Relaxed structures: Cu(111) on SiO2(110) (rutile structure)

The metal film is strained to fit the substrate, and the learned potential PET-MAD placed it. DFT then relaxed the substrate's upper half and the film's two nearest planes, with the rest of the film rigid.

The substrate's slab alone (48 O and 24 Si atoms), relaxed in r2SCAN+rVV10:
72
Lattice="-5.9049 2.6679 0 -5.9049 -8.0037 0 0 0 27.6431" pbc="T T F"
O -8.857 -5.339 5.5
O -8.857 -2.671 5.5
O -2.952 -2.671 5.5
O -2.952 -0.003 5.5
O -6.993 -6.672 6.538
O -10.72 -4.004 6.539
Si -8.857 -4.005 6.499
O -6.993 -4.004 6.538
O -4.815 -4.004 6.539
Si -8.857 -1.337 6.499
O -6.993 -1.336 6.538
O -4.815 -1.336 6.539
Si -2.952 -1.337 6.499
O -1.088 -1.336 6.538
O -4.815 1.332 6.539
Si -2.952 1.331 6.499
Si -5.904 -5.338 6.781
Si -5.904 -2.67 6.781
Si -5.904 -0.002 6.781
Si -5.904 2.666 6.781
O -8.857 -5.337 7.809
O -8.857 -2.669 7.809
O -2.952 -2.669 7.809
O -2.952 -0.001 7.809
O -5.905 -5.336 8.478
O -5.905 -2.668 8.478
O -5.905 -0.001 8.478
O 0 -0.001 8.478
O -7.711 -6.67 9.617
Si -5.905 -6.67 9.617
Si -8.857 -5.336 9.617
O -10.004 -4.002 9.617
O -7.711 -4.002 9.617
Si -5.905 -4.002 9.617
O -4.099 -4.002 9.617
Si -8.857 -2.668 9.617
Si -2.953 -2.668 9.617
O -7.711 -1.334 9.617
Si -5.905 -1.334 9.617
O -4.099 -1.334 9.617
O -1.806 -1.334 9.617
Si -2.953 0 9.617
Si -5.905 1.334 9.617
O -4.099 1.334 9.617
O -5.905 -5.336 10.756
O -5.905 -2.668 10.756
O -5.905 0 10.756
O 0 -0.001 10.756
O -8.857 -5.337 11.425
O -8.857 -2.669 11.425
O -2.953 -2.669 11.425
O -2.953 -0.001 11.425
Si -5.905 -5.337 12.453
Si -5.905 -2.67 12.453
Si -5.905 -0.002 12.453
Si -5.905 2.666 12.453
O -6.994 -6.671 12.696
O -10.721 -4.003 12.696
Si -8.857 -4.004 12.735
O -6.994 -4.003 12.696
O -4.816 -4.003 12.696
Si -8.857 -1.337 12.735
O -6.994 -1.336 12.696
O -4.816 -1.336 12.696
Si -2.952 -1.337 12.735
O -1.089 -1.336 12.696
O -4.816 1.332 12.696
Si -2.952 1.331 12.735
O -8.857 -5.339 13.734
O -8.857 -2.671 13.734
O -2.952 -2.671 13.734
O -2.952 -0.003 13.734

The strained film alone (48 Cu atoms), relaxed in r2SCAN+rVV10:
48
Lattice="-5.9049 2.6679 0 -5.9049 -8.0037 0 0 0 27.6431" pbc="T T F"
Cu -5.563 -5.85 15.862
Cu -8.023 -5.627 15.862
Cu -10.483 -5.405 15.862
Cu -4.086 -3.849 15.862
Cu -6.547 -3.626 15.862
Cu -9.007 -3.404 15.862
Cu -2.61 -1.848 15.862
Cu -5.071 -1.625 15.862
Cu -7.531 -1.403 15.862
Cu -1.134 0.153 15.862
Cu -3.594 0.375 15.862
Cu -6.055 0.598 15.862
Cu -5.744 -7.259 17.938
Cu -4.268 -5.258 17.938
Cu -6.728 -5.036 17.938
Cu -9.189 -4.813 17.938
Cu -2.792 -3.257 17.938
Cu -5.252 -3.035 17.938
Cu -7.713 -2.812 17.938
Cu -1.316 -1.256 17.938
Cu -3.776 -1.034 17.938
Cu -6.236 -0.811 17.938
Cu -2.3 0.967 17.938
Cu -4.76 1.189 17.938
Cu -6.906 -6.444 20.017
Cu -9.366 -6.221 20.017
Cu -5.429 -4.443 20.017
Cu -7.89 -4.22 20.017
Cu -10.35 -3.998 20.017
Cu -3.953 -2.442 20.017
Cu -6.413 -2.219 20.017
Cu -8.874 -1.997 20.017
Cu -2.477 -0.441 20.017
Cu -4.937 -0.218 20.017
Cu -7.398 0.004 20.017
Cu -5.921 2.005 20.017
Cu -5.593 -5.851 22.073
Cu -8.054 -5.628 22.073
Cu -10.514 -5.406 22.073
Cu -4.117 -3.85 22.073
Cu -6.578 -3.627 22.073
Cu -9.038 -3.405 22.073
Cu -2.641 -1.849 22.073
Cu -5.101 -1.626 22.073
Cu -7.562 -1.404 22.073
Cu -1.165 0.152 22.073
Cu -3.625 0.375 22.073
Cu -6.085 0.597 22.073
